Relaxed structures: P63mc CdSe(11-20) on Pnma Ca2Si(001)

2 cells of CdSe(11-20) on 3 of Ca2Si(001), with [1-100] along [100]; the film is strained by +2.3% and +1.2% in the plane and −1.7% along its normal. The learned potential PET-MAD placed the film on the substrate, for up to three pairs of terminations. DFT then relaxed up to 6 Å on each side of the interface, with the rest of the substrate held and the rest of the film rigid, and the same atoms of each slab alone.

The interface (60 Ca, 44 Cd, 44 Se and 30 Si atoms), relaxed in r2SCAN+rVV10:
178
Lattice="0 7.5898 0 -14.427 0 0 0 0 57.6" pbc="T T F"
Ca -10.821 3.542 6.811
Ca -6.012 3.542 6.811
Ca -1.203 3.542 6.811
Si -13.227 1.941 7.441
Si -8.418 1.941 7.441
Si -3.609 1.941 7.441
Ca -13.233 6.577 7.456
Ca -8.424 6.577 7.456
Ca -3.615 6.577 7.456
Ca -10.822 1.074 8.93
Ca -6.013 1.074 8.93
Ca -1.204 1.074 8.93
Si -10.828 5.679 9.085
Si -6.019 5.679 9.085
Si -1.21 5.679 9.085
Ca -13.226 3.678 9.834
Ca -8.417 3.678 9.834
Ca -3.608 3.678 9.834
Ca -13.221 7.482 11.103
Ca -8.412 7.482 11.103
Ca -3.603 7.482 11.103
Si -10.82 1.921 11.775
Si -6.011 1.921 11.775
Si -1.202 1.921 11.775
Ca -10.82 4.967 12.036
Ca -6.011 4.967 12.036
Ca -1.202 4.967 12.036
Ca -13.225 2.623 13.388
Ca -8.416 2.623 13.388
Ca -3.607 2.623 13.388
Si -13.225 5.669 13.648
Si -8.416 5.669 13.648
Si -3.607 5.669 13.648
Ca -10.82 0.145 14.319
Ca -6.011 0.145 14.319
Ca -1.202 0.145 14.319
Ca -10.82 3.94 15.604
Ca -6.011 3.94 15.604
Ca -1.202 3.94 15.604
Si -13.225 1.874 16.274
Si -8.416 1.874 16.274
Si -3.607 1.874 16.274
Ca -13.225 6.418 16.535
Ca -8.416 6.418 16.535
Ca -3.607 6.418 16.535
Ca -10.82 1.172 17.887
Ca -6.011 1.172 17.887
Ca -1.202 1.172 17.887
Si -10.82 5.716 18.148
Si -6.011 5.716 18.148
Si -1.202 5.716 18.148
Ca -13.225 3.65 18.818
Ca -8.416 3.65 18.818
Ca -3.607 3.65 18.818
Ca -13.225 7.444 20.103
Ca -8.416 7.444 20.103
Ca -3.607 7.444 20.103
Si -10.82 1.921 20.774
Si -6.011 1.921 20.774
Si -1.202 1.921 20.774
Ca -10.82 4.967 21.034
Ca -6.011 4.967 21.034
Ca -1.202 4.967 21.034
Ca -13.225 2.623 22.386
Ca -8.416 2.623 22.386
Ca -3.607 2.623 22.386
Si -13.225 5.669 22.647
Si -8.416 5.669 22.647
Si -3.607 5.669 22.647
Ca -10.793 0.132 23.305
Ca -1.221 0.146 23.322
Ca -6.005 0.174 23.326
Ca -10.86 3.831 24.576
Ca -6.02 3.798 24.608
Ca -1.192 3.868 24.594
Si -8.378 1.83 25.246
Si -3.637 1.835 25.248
Si -13.242 1.849 25.272
Ca -3.638 6.411 25.544
Ca -13.238 6.477 25.472
Ca -8.335 6.46 25.526
Ca -10.773 0.974 26.947
Ca -1.332 1.168 26.945
Si -10.787 5.51 26.945
Si -1.148 5.595 26.993
Si -6.053 5.428 27.065
Ca -5.863 1.197 27.174
Ca -13.163 3.733 27.684
Ca -8.468 3.672 27.674
Ca -3.532 4.583 28.461
Se -11.65 6.472 28.997
Cd -0.019 6.6 29.061
Cd -6.945 6.497 29.213
Se -7.782 1.547 29.465
Se -4.109 7.282 29.51
Se -0.216 1.869 29.572
Cd -10.891 2.442 29.586
Cd -2.627 1.565 30.442
Cd -6.975 3.042 31.424
Se -4.227 3.47 31.402
Cd -10.557 5.902 31.39
Se -7.897 5.575 31.509
Se -0.651 5.811 31.583
Cd -3.294 5.997 31.723
Cd -14.111 3.357 31.781
Se -11.513 3.489 31.956
Cd -7.059 7.004 33.583
Se -11.458 7.144 33.613
Se -7.817 1.955 33.704
Se -0.786 1.972 33.738
Cd -3.458 2.125 33.673
Cd -14.121 7.114 33.688
Cd -10.461 1.988 33.816
Se -4.382 7.211 33.754
Cd -14.217 3.341 35.81
Cd -7.003 3.341 35.81
Se -11.537 3.357 35.811
Se -4.324 3.357 35.811
Se -7.929 5.842 35.81
Se -0.716 5.842 35.81
Cd -10.609 5.857 35.811
Cd -3.396 5.857 35.811
Se -7.929 2.047 37.937
Se -0.716 2.047 37.937
Cd -10.609 2.062 37.938
Cd -3.396 2.062 37.938
Cd -14.217 7.136 37.937
Cd -7.003 7.136 37.937
Se -11.537 7.152 37.938
Se -4.324 7.152 37.938
Cd -14.217 3.341 40.064
Cd -7.003 3.341 40.064
Se -11.537 3.357 40.065
Se -4.324 3.357 40.065
Se -7.929 5.842 40.065
Se -0.716 5.842 40.065
Cd -10.609 5.857 40.065
Cd -3.396 5.857 40.065
Se -7.929 2.047 42.192
Se -0.716 2.047 42.192
Cd -10.609 2.062 42.192
Cd -3.396 2.062 42.192
Cd -14.217 7.136 42.191
Cd -7.003 7.136 42.191
Se -11.537 7.152 42.192
Se -4.324 7.152 42.192
Cd -14.217 3.341 44.319
Cd -7.003 3.341 44.319
Se -11.537 3.357 44.32
Se -4.324 3.357 44.32
Se -7.929 5.842 44.319
Se -0.716 5.842 44.319
Cd -10.609 5.857 44.32
Cd -3.396 5.857 44.32
Cd -10.567 2.054 46.398
Cd -3.353 2.054 46.398
Cd -14.178 7.141 46.401
Cd -6.965 7.141 46.401
Se -7.892 2.053 46.462
Se -0.679 2.053 46.462
Se -11.502 7.146 46.462
Se -4.288 7.146 46.462
Se -11.482 3.339 48.548
Se -4.269 3.339 48.548
Cd -14.18 3.345 48.632
Cd -6.966 3.345 48.632
Cd -10.573 5.854 48.631
Se -7.876 5.86 48.554
Cd -3.36 5.854 48.631
Se -0.662 5.86 48.554
Cd -10.228 1.642 50.122
Cd -3.015 1.642 50.122
Cd -13.836 7.557 50.129
Cd -6.623 7.557 50.129
Se -7.802 2.15 50.815
Se -0.588 2.15 50.815
Se -11.409 7.049 50.814
Se -4.195 7.049 50.814

The strained slab of P63mc CdSe(11-20) alone (44 Cd and 44 Se atoms), relaxed in r2SCAN+rVV10:
88
Lattice="0 7.5898 0 -14.427 0 0 0 0 34.56" pbc="T T F"
Se -7.898 2.161 6.529
Se -0.686 2.161 6.53
Se -11.504 7.056 6.534
Se -4.292 7.055 6.531
Cd -10.325 1.65 7.222
Cd -3.112 1.651 7.222
Cd -13.931 7.566 7.216
Cd -6.72 7.566 7.214
Cd -14.274 3.353 8.713
Cd -7.061 3.355 8.712
Cd -10.666 5.862 8.715
Cd -3.454 5.862 8.714
Se -11.576 3.347 8.798
Se -4.363 3.348 8.798
Se -7.968 5.87 8.791
Se -0.756 5.868 8.792
Cd -10.661 2.062 10.947
Se -7.987 2.062 10.882
Cd -3.448 2.062 10.946
Se -0.774 2.061 10.882
Cd -14.272 7.15 10.943
Se -11.596 7.154 10.884
Cd -7.058 7.15 10.943
Se -4.383 7.154 10.884
Cd -14.31 3.349 13.025
Cd -7.097 3.349 13.025
Se -11.631 3.365 13.026
Se -4.417 3.365 13.026
Cd -10.703 5.865 13.026
Se -8.023 5.85 13.026
Cd -3.489 5.865 13.026
Se -0.81 5.85 13.026
Cd -10.703 2.071 15.153
Se -8.023 2.055 15.153
Cd -3.489 2.071 15.153
Se -0.81 2.055 15.153
Cd -14.31 7.144 15.152
Cd -7.097 7.144 15.152
Se -11.631 7.16 15.153
Se -4.417 7.16 15.153
Cd -14.31 3.349 17.28
Cd -7.097 3.349 17.28
Se -11.631 3.365 17.281
Se -4.417 3.365 17.281
Cd -10.703 5.865 17.281
Se -8.023 5.85 17.28
Cd -3.489 5.865 17.281
Se -0.81 5.85 17.28
Cd -10.703 2.071 19.408
Se -8.023 2.055 19.407
Cd -3.489 2.071 19.408
Se -0.81 2.055 19.407
Cd -14.31 7.144 19.407
Cd -7.097 7.144 19.407
Se -11.631 7.16 19.408
Se -4.417 7.16 19.408
Cd -14.31 3.349 21.534
Cd -7.097 3.349 21.534
Se -11.631 3.365 21.535
Se -4.417 3.365 21.535
Cd -10.703 5.865 21.535
Se -8.023 5.85 21.535
Cd -3.489 5.865 21.535
Se -0.81 5.85 21.535
Cd -10.661 2.062 23.614
Cd -3.447 2.062 23.614
Cd -14.272 7.149 23.617
Cd -7.058 7.149 23.617
Se -7.986 2.061 23.678
Se -0.772 2.061 23.678
Se -11.595 7.154 23.677
Se -4.382 7.154 23.677
Se -11.576 3.347 25.763
Se -4.363 3.347 25.763
Cd -14.274 3.354 25.847
Cd -7.06 3.354 25.847
Cd -10.667 5.862 25.847
Se -7.97 5.868 25.77
Cd -3.453 5.862 25.847
Se -0.756 5.868 25.77
Cd -10.322 1.651 27.338
Cd -3.109 1.651 27.338
Cd -13.93 7.566 27.345
Cd -6.716 7.566 27.345
Se -7.895 2.159 28.031
Se -0.682 2.159 28.031
Se -11.502 7.057 28.029
Se -4.289 7.057 28.029
